Relaxed surfaces of CoRe3 (R-3m)

Miller indices refer to the conventional cell with roughly a = 5.4 Å, c = 19.5 Å. A slab's termination, or an adsorbate's site, needn't be the most stable one. Unless it was free, the lattice is the bulk crystal's, which may come from another functional.

A (0001) slab (6 Co and 18 Re atoms), relaxed in RPBE with the first 8 atoms held:
24
Lattice="5.4295 0 0 -2.7148 4.7021 0 0 0 25.4595" pbc="T T F"
Co 0 0 11.635
Re 2.715 0 11.635
Re -1.357 2.351 11.635
Re 1.357 2.351 11.635
Re 1.357 0.784 13.841
Re 4.072 0.784 13.841
Co 0 3.135 13.824
Re 2.715 3.135 13.841
Co 0 0 7.33
Re 2.715 0.004 7.334
Re 1.361 2.349 7.334
Re 4.069 2.349 7.334
Re 0 1.564 9.389
Co 2.715 1.567 9.439
Re -1.36 3.92 9.389
Re 1.36 3.92 9.389
Co 0 0 16.024
Re 2.715 0.007 16.055
Re 1.363 2.348 16.055
Re 4.066 2.348 16.055
Re 1.363 0.787 18.121
Re 4.066 0.787 18.121
Re 2.715 3.128 18.121
Co 0 3.135 18.155

A (0001) slab with N added as an adsorbate (6 Co, 1 N and 18 Re atoms), relaxed in RPBE with the first 16 atoms held:
25
Lattice="5.4295 0 0 -2.7148 4.7021 0 0 0 25.4595" pbc="T T F"
Re 1.363 0.787 6.089
Re 4.066 0.787 6.089
Co 0 3.135 6.054
Re 2.715 3.128 6.089
Co 0 0 8.186
Re 2.715 0.007 8.155
Re 1.363 2.348 8.155
Re 4.066 2.348 8.155
Re 1.357 0.784 10.369
Re 4.072 0.784 10.369
Co 0 3.135 10.385
Re 2.715 3.135 10.369
Co 0 0 12.574
Re 2.715 0 12.574
Re -1.357 2.351 12.574
Re 1.357 2.351 12.574
Co 2.715 1.568 14.712
Re 0 1.561 14.815
Re -1.364 3.922 14.814
Re 1.364 3.922 14.814
Co 0 0.002 16.817
Re 2.715 0.052 16.927
Re 1.4 2.329 16.93
Re 4.029 2.329 16.93
N 0 3.138 18.08

A (0001) slab with N added as an adsorbate (6 Co, 1 N and 18 Re atoms), relaxed in RPBE with the first 16 atoms held:
25
Lattice="5.4295 0 0 -2.7148 4.7021 0 0 0 25.4595" pbc="T T F"
Co 0 0 6.08
Re 2.715 0.004 6.084
Re 1.361 2.349 6.084
Re 4.069 2.349 6.084
Re 0 1.564 8.139
Re -1.36 3.92 8.139
Re 1.36 3.92 8.139
Co 2.715 1.567 8.189
Co 0 0 10.385
Re 2.715 0 10.385
Re -1.357 2.351 10.385
Re 1.357 2.351 10.385
Re 1.357 0.784 12.591
Re 4.072 0.784 12.591
Co 0 3.135 12.574
Re 2.715 3.135 12.591
Co 0 0 14.717
Re -1.356 2.352 14.802
Re 1.356 2.352 14.802
Re 0 4.7 14.802
Co 0 3.133 16.829
Re 1.318 0.76 16.922
Re 4.111 0.76 16.922
Re 2.715 3.178 16.923
N 2.715 1.565 18.077

A (0001) slab with N added as an adsorbate (6 Co, 1 N and 18 Re atoms), relaxed in RPBE with the first 16 atoms held:
25
Lattice="5.4295 0 0 -2.7148 4.7021 0 0 0 25.4595" pbc="T T F"
Co 0 0 6.08
Re 2.715 0.004 6.084
Re 1.361 2.349 6.084
Re 4.069 2.349 6.084
Re 0 1.564 8.139
Re -1.36 3.92 8.139
Re 1.36 3.92 8.139
Co 2.715 1.567 8.189
Co 0 0 10.385
Re 2.715 0 10.385
Re -1.357 2.351 10.385
Re 1.357 2.351 10.385
Re 1.357 0.784 12.591
Re 4.072 0.784 12.591
Co 0 3.135 12.574
Re 2.715 3.135 12.591
Re 1.351 2.347 14.772
Re -1.358 2.351 14.772
Re -0.007 4.699 14.773
Co 2.713 4.701 14.808
Re 1.389 0.802 16.824
Re 4.084 0.767 16.922
Re 2.706 3.153 16.922
Co 0.027 3.15 16.958
N -1.308 2.38 18.012
